Relaxed point defects in Cd2Ta2O7 (Fd-3m)

Each is one defect in a periodic cell, named by the atoms that it adds and removes. Nearby atoms may have rearranged, and its site needn't be the most stable one. Unless it was free, the lattice is the bulk crystal's, which may come from another functional.

V in place of one Cd atom (Cd15O56Ta16V, charge +2, atomic moments summing to 0.9 μB), loosely relaxed in r2SCAN:
88
Lattice="0 10.3915 0 -10.3915 0 0 0 0 10.3915" pbc="T T T"
Cd -5.163 5.262 0.034
Ta -2.48 2.566 0.067
Ta -7.819 7.909 0.097
Cd -2.49 7.947 0.132
O -1.173 3.916 0.695
O -6.486 9.244 0.708
O -9.361 1.035 0.858
O -5.887 1.504 1.023
O -8.932 4.496 1.099
O -3.792 3.292 1.314
O -3.863 6.546 1.317
O -0.671 6.536 1.261
O -3.87 9.742 1.26
O -7.122 6.633 1.409
O -1.833 1.384 1.496
O -9.021 8.557 1.516
O -6.41 4.013 1.857
O -1.37 9.041 1.969
Ta -5.188 2.614 2.533
Ta -7.81 5.215 2.586
Cd -2.637 5.217 2.624
Cd -5.185 7.774 2.633
Ta -2.615 10.389 2.642
Cd -0.147 2.541 2.717
Ta -0.035 7.792 2.652
Cd -7.861 10.236 2.725
O -4.019 1.236 3.274
O -9.213 6.367 3.299
O -6.628 1.794 3.64
O -8.584 3.766 3.716
O -4.541 3.842 3.904
O -1.385 3.924 3.943
O -1.383 7.048 3.904
O -3.376 9.061 3.905
O -6.608 5.829 3.992
O -6.482 9.002 3.965
O -1.432 0.674 4.051
O -9.754 8.961 4.071
O -9.204 1.186 4.328
O -3.988 6.446 4.508
Ta -7.823 2.524 5.019
Cd -2.676 2.61 5.208
Ta -5.237 5.136 5.238
Cd -0.077 5.266 5.167
Cd -7.793 7.706 5.229
Ta -2.674 7.761 5.202
Cd -5.14 10.348 5.154
Ta -0.074 10.342 5.291
O -6.532 3.73 5.789
O -1.407 9.064 5.973
O -7.169 1.119 6.268
O -9.118 3.158 6.365
O -3.912 1.274 6.49
O -3.938 4.427 6.543
O -9.129 6.466 6.505
O -1.966 6.453 6.487
O -4.023 8.427 6.48
O -0.724 1.251 6.614
O -5.942 6.348 6.618
O -9.197 9.665 6.631
O -1.322 3.877 7.066
O -6.633 8.906 7.149
Ta -10.37 2.709 7.721
Ta -7.695 10.373 7.703
Cd -2.568 0.046 7.826
Cd -5.123 2.627 7.794
Ta -2.617 5.198 7.828
Cd -7.775 5.256 7.814
Cd -10.35 7.815 7.846
Ta -5.196 7.728 7.864
O -9.026 1.333 8.507
O -3.96 6.393 8.573
O -6.314 0.721 8.87
O -9.616 4.04 8.942
O -6.394 3.985 9.041
O -1.275 5.963 9.05
O -3.134 3.813 9.105
O -4.411 9.067 9.075
O -6.512 7.182 9.222
O -0.977 9.413 9.2
O -0.978 1.801 9.283
O -8.589 9.384 9.3
O -3.682 1.239 9.671
O -9.122 6.688 9.697
V -10.03 0.35 9.812
Ta -5.145 0.044 10.339
Cd -7.669 2.77 10.375
Ta -10.357 5.256 10.364

V in place of one Cd atom (Cd15O56Ta16V, charge +3), loosely relaxed in HSE06:
88
Lattice="0 10.3915 0 -10.3915 0 0 0 0 10.3915" pbc="T T T"
Ta -5.294 0.051 0.016
Ta -10.355 5.077 0.045
Ta -7.79 7.725 0.019
Cd -5.246 5.242 0.075
Cd -2.576 7.676 0.179
O -1.25 3.735 0.714
O -6.509 9.058 0.695
O -9.632 0.864 0.773
O -1.851 1.078 0.858
O -3.923 9.741 1.194
O -7.076 6.404 1.312
O -3.865 3.312 1.374
O -9.043 4.262 1.355
O -0.62 6.296 1.425
O -3.927 6.442 1.4
O -9 8.391 1.389
O -6.033 1.241 1.453
O -1.395 8.854 1.829
O -6.431 3.849 1.951
Ta -2.538 10.324 2.478
Ta -7.769 5.146 2.631
Ta -10.371 7.738 2.597
Cd -5.195 7.74 2.645
Cd -7.784 10.128 2.593
Ta -5.182 2.546 2.673
Cd -0.087 2.702 2.659
Cd -2.632 5.205 2.698
O -3.735 1.321 3.136
O -9.076 6.41 3.319
O -1.113 0.734 3.555
O -3.229 9.128 3.816
O -6.456 5.849 3.925
O -6.449 9.006 3.946
O -9.693 9.069 3.88
O -8.427 3.852 3.963
O -4.456 3.877 3.978
O -1.319 3.979 3.973
O -1.231 7.136 4.007
O -6.299 1.845 4.1
O -8.955 1.259 4.377
O -3.85 6.538 4.556
Ta -10.379 0.055 5.102
Ta -7.722 2.548 5.223
Cd -2.651 2.667 5.163
Ta -5.167 5.21 5.227
Cd -10.335 5.263 5.153
Cd -7.757 7.75 5.205
Ta -2.576 7.864 5.196
Cd -5.201 10.351 5.202
O -6.425 3.89 5.944
O -1.417 9.345 5.85
O -0.711 1.514 6.234
O -3.987 1.404 6.41
O -9.026 3.306 6.533
O -9 6.449 6.476
O -5.836 6.551 6.53
O -3.938 8.597 6.453
O -9.192 9.756 6.468
O -3.817 4.658 6.579
O -1.801 6.734 6.631
O -7.239 1.324 6.665
O -1.243 4.069 7.189
O -6.58 9.129 7.163
Cd -2.764 0.056 7.605
Ta -0.024 2.69 7.646
Cd -5.243 2.655 7.748
Cd -7.693 5.21 7.761
Ta -2.565 5.387 7.837
Cd -10.22 7.668 7.845
Ta -5.196 7.867 7.815
Ta -7.916 10.325 7.86
O -9.542 1.075 8.551
O -3.757 6.747 8.599
O -1.448 1.868 8.953
O -8.557 8.857 9
O -4.554 9.354 8.967
O -6.425 3.977 9.074
O -9.682 3.728 9.154
O -3.218 4.07 9.156
O -1.198 5.998 9.201
O -6.39 7.126 9.15
O -6.843 0.738 9.287
O -0.943 9.501 9.447
O -4.171 1.518 9.698
O -8.982 6.301 9.769
V -0.412 0.616 9.984
Cd -7.736 2.704 10.312
Ta -2.755 2.69 10.373

V in place of one Cd atom (Cd15O56Ta16V, charge +2, atomic moments summing to 1 μB), loosely relaxed in HSE06:
88
Lattice="0 10.3915 0 -10.3915 0 0 0 0 10.3915" pbc="T T T"
Cd -5.163 5.264 0.033
Ta -2.485 2.563 0.063
Ta -7.822 7.905 0.091
Cd -2.494 7.938 0.149
O -1.181 3.917 0.683
O -6.484 9.232 0.699
O -9.382 1.012 0.81
O -5.888 1.478 1.05
O -8.949 4.496 1.116
O -3.798 3.278 1.312
O -3.868 6.541 1.325
O -0.66 6.535 1.258
O -3.869 9.745 1.26
O -7.133 6.623 1.397
O -1.839 1.383 1.488
O -9.019 8.552 1.507
O -6.42 4 1.862
O -1.372 9.036 1.975
Ta -5.191 2.611 2.539
Ta -7.81 5.212 2.586
Cd -2.639 5.22 2.628
Cd -5.18 7.772 2.636
Ta -0.03 7.794 2.645
Ta -2.611 10.389 2.637
Cd -0.173 2.563 2.732
Cd -7.838 10.214 2.74
O -4.014 1.235 3.262
O -9.206 6.374 3.289
O -6.621 1.803 3.663
O -8.579 3.773 3.728
O -4.556 3.838 3.908
O -1.378 7.059 3.905
O -3.364 9.061 3.908
O -1.422 0.661 4.037
O -1.396 3.937 3.955
O -6.604 5.82 3.986
O -6.469 8.995 3.975
O -9.76 8.971 4.053
O -9.2 1.19 4.339
O -3.984 6.444 4.521
Ta -7.826 2.53 5.026
Cd -2.678 2.614 5.208
Ta -5.236 5.14 5.239
Cd -0.075 5.272 5.171
Cd -7.785 7.705 5.227
Ta -2.666 7.763 5.202
Cd -5.133 10.35 5.159
Ta -0.067 10.344 5.284
O -6.542 3.744 5.787
O -1.399 9.062 5.966
O -7.175 1.142 6.294
O -9.121 3.166 6.371
O -3.912 1.283 6.488
O -3.942 4.442 6.548
O -9.12 6.47 6.502
O -1.976 6.451 6.489
O -4.01 8.418 6.485
O -0.714 1.255 6.598
O -5.929 6.36 6.613
O -9.183 9.67 6.612
O -1.325 3.873 7.084
O -6.615 8.925 7.157
Ta -10.372 2.705 7.723
Ta -7.697 10.375 7.709
Cd -2.569 0.058 7.82
Cd -5.126 2.628 7.791
Ta -2.618 5.2 7.832
Cd -7.773 5.256 7.806
Cd -10.339 7.813 7.839
Ta -5.19 7.734 7.863
O -9.038 1.323 8.498
O -3.955 6.401 8.567
O -6.334 0.715 8.894
O -9.623 4.026 8.952
O -6.395 3.989 9.037
O -1.273 5.958 9.05
O -3.138 3.816 9.108
O -4.414 9.071 9.076
O -6.513 7.192 9.212
O -0.968 9.421 9.199
O -0.992 1.798 9.269
O -8.594 9.369 9.285
O -3.697 1.247 9.678
O -9.113 6.672 9.703
V -10.039 0.34 9.785
Ta -5.148 0.04 10.343
Cd -7.657 2.778 10.366
Ta -10.358 5.249 10.363

V in place of one Cd atom (Cd15O56Ta16V, charge +1, atomic moments summing to 1.9 μB), loosely relaxed in HSE06:
88
Lattice="0 10.3915 0 -10.3915 0 0 0 0 10.3915" pbc="T T T"
Ta -5.261 0.03 0.008
Ta -2.627 2.593 0.014
Ta -10.366 5.15 0.002
Cd -5.143 5.173 0.024
Ta -7.76 7.727 0.008
Cd -2.545 7.836 0.045
O -1.298 3.882 0.688
O -6.605 9.165 0.696
O -9.167 1.038 1.042
O -9.281 8.559 1.065
O -0.692 6.48 1.24
O -5.976 1.381 1.279
O -3.934 3.338 1.31
O -3.894 6.518 1.321
O -1.972 1.355 1.377
O -9.11 4.451 1.371
O -7.124 6.583 1.391
O -4.035 9.752 1.383
O -6.51 3.988 1.946
O -1.471 9.041 1.895
Cd -0.11 2.491 2.497
Ta -0.05 7.844 2.517
Ta -2.661 0.014 2.609
Ta -5.227 2.633 2.598
Cd -2.609 5.189 2.591
Cd -5.184 7.801 2.636
Cd -7.806 10.367 2.568
Ta -7.834 5.222 2.651
O -9.11 6.601 3.231
O -3.979 1.318 3.336
O -9.711 9.192 3.734
O -1.315 7.114 3.843
O -1.355 0.685 3.919
O -6.577 1.96 3.868
O -4.529 3.924 3.923
O -1.322 3.874 3.868
O -6.49 9.113 3.911
O -8.547 4.022 4.011
O -6.541 5.935 3.978
O -3.322 9.13 3.974
O -9.158 1.383 4.436
O -3.912 6.523 4.533
Ta -10.387 0.002 5.154
Cd -5.145 0.025 5.165
Ta -7.836 2.641 5.183
Cd -2.614 2.591 5.18
Ta -5.208 5.207 5.219
Cd -0.041 5.192 5.161
Cd -7.796 7.775 5.157
Ta -2.575 7.789 5.183
O -6.517 3.917 5.915
O -1.191 9.02 5.88
O -8.989 9.672 6.36
O -0.684 1.233 6.503
O -7.09 1.312 6.464
O -3.884 1.308 6.518
O -3.89 4.512 6.522
O -9.081 6.456 6.46
O -1.87 6.453 6.46
O -9.072 3.206 6.596
O -5.824 6.506 6.585
O -3.789 8.515 6.575
O -1.291 3.84 7.116
O -6.435 9.091 7.169
Ta -7.738 0.001 7.684
Cd -0.026 7.712 7.73
Cd -2.536 0.045 7.845
Ta -0.032 2.538 7.831
Cd -5.171 2.625 7.796
Cd -7.775 5.165 7.768
Ta -2.57 5.18 7.793
Ta -5.086 7.802 7.83
O -9.233 1.072 8.539
O -3.774 6.549 8.556
O -1.17 5.861 9.019
O -6.553 0.724 9.078
O -1.396 1.874 9.077
O -6.469 3.916 9.097
O -3.285 3.943 9.126
O -8.53 9.104 9.086
O -9.669 3.74 9.183
O -6.414 7.154 9.163
O -4.434 9.137 9.163
O -1.031 9.204 9.21
O -3.97 1.349 9.731
O -8.983 6.381 9.681
V -9.854 10.131 10.053
Cd -7.79 2.575 10.349
